Relaxed crystal structures

Cu4Mg3MoO8 (R-3m), relaxed in r2SCAN+U:
{"group": "R-3m", "cell": {"a": 6.113, "c": 17.175}, "sites": [["Cu", "3a", 0, 0, 0], ["Cu", "9e", 0.5, 0, 0], ["Mo", "3b", 0, 0, 0.5], ["Mg", "9d", 0.5, 0, 0.5], ["O", "6c", 0, 0, 0.1078], ["O", "18h", 0.4867, 0.5133, 0.1064]]}

YbCuO2 (R-3m), relaxed in r2SCAN+U:
{"group": "R-3m", "cell": {"a": 3.454, "c": 17.069}, "sites": [["Cu", "3a", 0, 0, 0], ["Yb", "3b", 0, 0, 0.5], ["O", "6c", 0, 0, 0.1068]]}

TlCuO2 (R-3m), relaxed in r2SCAN+U:
{"group": "R-3m", "cell": {"a": 3.458, "c": 17.628}, "sites": [["Cu", "3a", 0, 0, 0], ["Tl", "3b", 0, 0, 0.5], ["O", "6c", 0, 0, 0.1038]]}
